Relaxed structures from a DFT study of AlF3 adsorbed on Mo(110)

They can include metastable forms and reference structures, such as a clean host or a free molecule. Learned potentials proposed many of the starting structures, and made any amorphous part.

A slab (AlF3Mo64), relaxed in rev-vdW-DF2 with the first 32 atoms held:
68
Lattice="10.9074 0 0 -3.6358 10.2836 0 0 0 22.5" pbc="T T F"
Mo 0 0 6
Mo 2.727 0 6
Mo 5.454 0 6
Mo 8.181 0 6
Mo -0.909 2.571 6
Mo 1.818 2.571 6
Mo 4.545 2.571 6
Mo 7.272 2.571 6
Mo -1.818 5.142 6
Mo 0.909 5.142 6
Mo 3.636 5.142 6
Mo 6.363 5.142 6
Mo -2.727 7.713 6
Mo 0 7.713 6
Mo 2.727 7.713 6
Mo 5.454 7.713 6
Mo 0.909 1.285 8.226
Mo 3.636 1.285 8.226
Mo 6.363 1.285 8.226
Mo 9.089 1.285 8.226
Mo 0 3.856 8.226
Mo 2.727 3.856 8.226
Mo 5.454 3.856 8.226
Mo 8.181 3.856 8.226
Mo -0.909 6.427 8.226
Mo 1.818 6.427 8.226
Mo 4.545 6.427 8.226
Mo 7.272 6.427 8.226
Mo -1.818 8.998 8.226
Mo 0.909 8.998 8.226
Mo 3.636 8.998 8.226
Mo 6.363 8.998 8.226
Mo 5.465 0.024 10.428
Mo -0.908 2.571 10.467
Mo 1.821 2.572 10.463
Mo 4.544 2.574 10.458
Mo 7.277 2.579 10.463
Mo 6.361 5.141 10.46
Mo 9.082 5.136 10.452
Mo 0.9 5.154 10.478
Mo 3.625 5.15 10.467
Mo -2.712 7.704 10.468
Mo 0.006 7.696 10.471
Mo 2.724 7.718 10.468
Mo 5.455 7.715 10.462
Mo -3.633 10.281 10.466
Mo -0.907 10.281 10.466
Mo 4.544 10.282 10.466
Mo 0.908 1.282 12.598
Mo 3.632 1.278 12.612
Mo 6.351 1.276 12.589
Mo 9.086 1.28 12.603
Mo -0.015 3.835 12.579
Mo 2.73 3.835 12.589
Mo 8.167 3.84 12.594
Mo 5.453 3.851 12.596
Mo 4.563 6.435 12.583
Mo 7.262 6.419 12.584
Mo -1.805 9.023 12.605
Mo 0.912 9.028 12.577
Mo 3.638 9.006 12.61
Mo 6.365 9.001 12.599
Mo -0.943 6.416 12.668
Mo 1.867 6.419 12.682
F 1.773 6.431 14.901
F -0.874 6.579 14.867
Al 0.517 7.683 14.956
F 0.523 8.525 16.386

A slab (AlF3Mo64), relaxed in rev-vdW-DF2 with the first 32 atoms held:
68
Lattice="10.9074 0 0 -3.6358 10.2836 0 0 0 22.5" pbc="T T F"
Mo 0 0 6
Mo 2.727 0 6
Mo 5.454 0 6
Mo 8.181 0 6
Mo -0.909 2.571 6
Mo 1.818 2.571 6
Mo 4.545 2.571 6
Mo 7.272 2.571 6
Mo -1.818 5.142 6
Mo 0.909 5.142 6
Mo 3.636 5.142 6
Mo 6.363 5.142 6
Mo -2.727 7.713 6
Mo 0 7.713 6
Mo 2.727 7.713 6
Mo 5.454 7.713 6
Mo 0.909 1.285 8.226
Mo 3.636 1.285 8.226
Mo 6.363 1.285 8.226
Mo 9.089 1.285 8.226
Mo 0 3.856 8.226
Mo 2.727 3.856 8.226
Mo 5.454 3.856 8.226
Mo 8.181 3.856 8.226
Mo -0.909 6.427 8.226
Mo 1.818 6.427 8.226
Mo 4.545 6.427 8.226
Mo 7.272 6.427 8.226
Mo -1.818 8.998 8.226
Mo 0.909 8.998 8.226
Mo 3.636 8.998 8.226
Mo 6.363 8.998 8.226
Mo 2.716 0.009 10.476
Mo 10.899 0.006 10.476
Mo -0.895 2.576 10.452
Mo 1.818 2.573 10.458
Mo 4.547 2.57 10.467
Mo 7.273 2.57 10.459
Mo -1.816 5.141 10.458
Mo 0.91 5.148 10.459
Mo 3.635 5.143 10.469
Mo 6.365 5.141 10.468
Mo -0.001 7.714 10.456
Mo 2.722 7.71 10.459
Mo 5.452 7.712 10.459
Mo 8.169 7.72 10.476
Mo 1.82 10.282 10.458
Mo 4.545 10.269 10.453
Mo 3.657 1.297 12.583
Mo 6.373 1.288 12.604
Mo 9.088 1.286 12.585
Mo 8.183 3.846 12.604
Mo -0.003 3.86 12.589
Mo 2.74 3.869 12.594
Mo 5.455 3.856 12.602
Mo -0.905 6.416 12.602
Mo 1.806 6.436 12.598
Mo 4.538 6.412 12.595
Mo 7.268 6.404 12.584
Mo -1.782 8.973 12.56
Mo 0.921 8.998 12.602
Mo 3.632 9 12.589
Mo 0.908 1.315 12.69
Mo 6.336 8.992 12.692
F 1.008 0.974 14.898
F 6.692 9.015 14.903
Al 10.211 0.498 14.983
F 9.509 1.009 16.398

A slab (AlF3Mo64), relaxed in rev-vdW-DF2 with the first 32 atoms held:
68
Lattice="10.9074 0 0 -3.6358 10.2836 0 0 0 22.5" pbc="T T F"
Mo 0 0 6
Mo 2.727 0 6
Mo 5.454 0 6
Mo 8.181 0 6
Mo -0.909 2.571 6
Mo 1.818 2.571 6
Mo 4.545 2.571 6
Mo 7.272 2.571 6
Mo -1.818 5.142 6
Mo 0.909 5.142 6
Mo 3.636 5.142 6
Mo 6.363 5.142 6
Mo -2.727 7.713 6
Mo 0 7.713 6
Mo 2.727 7.713 6
Mo 5.454 7.713 6
Mo 0.909 1.285 8.226
Mo 3.636 1.285 8.226
Mo 6.363 1.285 8.226
Mo 9.089 1.285 8.226
Mo 0 3.856 8.226
Mo 2.727 3.856 8.226
Mo 5.454 3.856 8.226
Mo 8.181 3.856 8.226
Mo -0.909 6.427 8.226
Mo 1.818 6.427 8.226
Mo 4.545 6.427 8.226
Mo 7.272 6.427 8.226
Mo -1.818 8.998 8.226
Mo 0.909 8.998 8.226
Mo 3.636 8.998 8.226
Mo 6.363 8.998 8.226
Mo 0.002 -0.001 10.467
Mo 5.455 0.006 10.459
Mo 8.18 0.001 10.469
Mo 1.806 2.578 10.476
Mo 4.544 2.572 10.456
Mo 7.267 2.568 10.459
Mo 9.996 2.57 10.458
Mo 0.901 5.148 10.476
Mo 6.365 5.14 10.458
Mo 9.09 5.127 10.453
Mo 3.625 5.151 10.476
Mo -2.725 7.711 10.46
Mo 0.014 7.718 10.452
Mo 2.727 7.715 10.458
Mo 5.455 7.711 10.467
Mo -0.907 10.282 10.458
Mo 0.905 1.261 12.584
Mo 3.639 1.274 12.601
Mo 6.351 1.294 12.598
Mo 9.082 1.27 12.595
Mo 2.765 3.83 12.56
Mo 5.466 3.856 12.602
Mo 8.177 3.858 12.589
Mo -0.908 6.428 12.587
Mo 4.567 6.439 12.583
Mo 7.282 6.429 12.604
Mo -1.816 8.988 12.603
Mo 0.908 9 12.589
Mo 3.649 9.01 12.595
Mo 6.364 8.998 12.603
Mo -0.028 3.849 12.691
Mo 1.813 6.457 12.693
F 0.333 3.866 14.899
F 1.919 6.107 14.9
Al 0.215 5.632 14.983
F -0.485 6.13 16.402

A slab (AlF3Mo64), relaxed in rev-vdW-DF2 with the first 32 atoms held:
68
Lattice="10.9074 0 0 -3.6358 10.2836 0 0 0 22.5" pbc="T T F"
Mo 0 0 6
Mo 2.727 0 6
Mo 5.454 0 6
Mo 8.181 0 6
Mo -0.909 2.571 6
Mo 1.818 2.571 6
Mo 4.545 2.571 6
Mo 7.272 2.571 6
Mo -1.818 5.142 6
Mo 0.909 5.142 6
Mo 3.636 5.142 6
Mo 6.363 5.142 6
Mo -2.727 7.713 6
Mo 0 7.713 6
Mo 2.727 7.713 6
Mo 5.454 7.713 6
Mo 0.909 1.285 8.226
Mo 3.636 1.285 8.226
Mo 6.363 1.285 8.226
Mo 9.089 1.285 8.226
Mo 0 3.856 8.226
Mo 2.727 3.856 8.226
Mo 5.454 3.856 8.226
Mo 8.181 3.856 8.226
Mo -0.909 6.427 8.226
Mo 1.818 6.427 8.226
Mo 4.545 6.427 8.226
Mo 7.272 6.427 8.226
Mo -1.818 8.998 8.226
Mo 0.909 8.998 8.226
Mo 3.636 8.998 8.226
Mo 6.363 8.998 8.226
Mo 0.005 0.003 10.459
Mo 2.728 -0.001 10.456
Mo 8.183 0.001 10.458
Mo -0.908 2.57 10.469
Mo 1.817 2.565 10.459
Mo 4.542 2.573 10.458
Mo 7.27 2.572 10.467
Mo 0.909 5.14 10.458
Mo 3.622 5.137 10.453
Mo 6.361 5.143 10.46
Mo 9.088 5.144 10.468
Mo 0.01 7.704 10.476
Mo 2.735 7.707 10.476
Mo 5.453 7.727 10.452
Mo 8.179 7.715 10.458
Mo 1.83 10.277 10.476
Mo 0.922 1.276 12.598
Mo 3.632 1.297 12.602
Mo 6.366 1.31 12.582
Mo 9.096 1.302 12.595
Mo -0.013 3.845 12.595
Mo 2.73 3.853 12.589
Mo 5.453 3.868 12.604
Mo 8.18 3.857 12.603
Mo -0.93 6.415 12.583
Mo 4.546 6.428 12.589
Mo 7.262 6.426 12.603
Mo -1.83 8.998 12.602
Mo 0.871 9.025 12.56
Mo 6.365 8.997 12.589
Mo 1.819 6.399 12.69
Mo 3.665 9.005 12.692
F 1.717 6.748 14.896
F 3.293 8.989 14.895
Al 3.423 7.223 14.982
F 4.127 6.728 16.4

A slab (AlF3Mo64), relaxed in rev-vdW-DF2 with the first 32 atoms held:
68
Lattice="10.9074 0 0 -3.6358 10.2836 0 0 0 22.5" pbc="T T F"
Mo 0 0 6
Mo 2.727 0 6
Mo 5.454 0 6
Mo 8.181 0 6
Mo -0.909 2.571 6
Mo 1.818 2.571 6
Mo 4.545 2.571 6
Mo 7.272 2.571 6
Mo -1.818 5.142 6
Mo 0.909 5.142 6
Mo 3.636 5.142 6
Mo 6.363 5.142 6
Mo -2.727 7.713 6
Mo 0 7.713 6
Mo 2.727 7.713 6
Mo 5.454 7.713 6
Mo 0.909 1.285 8.226
Mo 3.636 1.285 8.226
Mo 6.363 1.285 8.226
Mo 9.089 1.285 8.226
Mo 0 3.856 8.226
Mo 2.727 3.856 8.226
Mo 5.454 3.856 8.226
Mo 8.181 3.856 8.226
Mo -0.909 6.427 8.226
Mo 1.818 6.427 8.226
Mo 4.545 6.427 8.226
Mo 7.272 6.427 8.226
Mo -1.818 8.998 8.226
Mo 0.909 8.998 8.226
Mo 3.636 8.998 8.226
Mo 6.363 8.998 8.226
Mo 4.534 10.26 10.428
Mo -0.002 0.003 10.466
Mo 2.724 0.003 10.466
Mo 5.455 0.002 10.466
Mo -0.915 2.587 10.471
Mo 1.803 2.579 10.468
Mo 4.544 2.569 10.462
Mo 7.274 2.566 10.468
Mo -1.809 5.129 10.478
Mo 0.916 5.147 10.453
Mo 3.638 5.143 10.46
Mo 6.373 5.134 10.467
Mo -0.001 7.712 10.467
Mo 2.721 7.704 10.463
Mo 5.455 7.71 10.458
Mo 8.178 7.712 10.463
Mo 0.895 1.262 12.605
Mo 3.634 1.282 12.6
Mo 6.36 1.278 12.611
Mo 9.086 1.256 12.578
Mo 5.435 3.849 12.583
Mo 2.736 3.865 12.585
Mo -0.894 6.449 12.578
Mo 1.832 6.443 12.593
Mo 4.546 6.433 12.596
Mo 7.268 6.449 12.589
Mo -1.817 9.002 12.598
Mo 0.912 9.003 12.603
Mo 3.647 9.007 12.589
Mo 6.367 9.006 12.612
Mo 0.035 3.868 12.669
Mo 8.132 3.864 12.681
F -0.036 3.707 14.867
F 8.223 3.854 14.899
Al 9.48 2.603 14.956
F 9.476 1.764 16.389
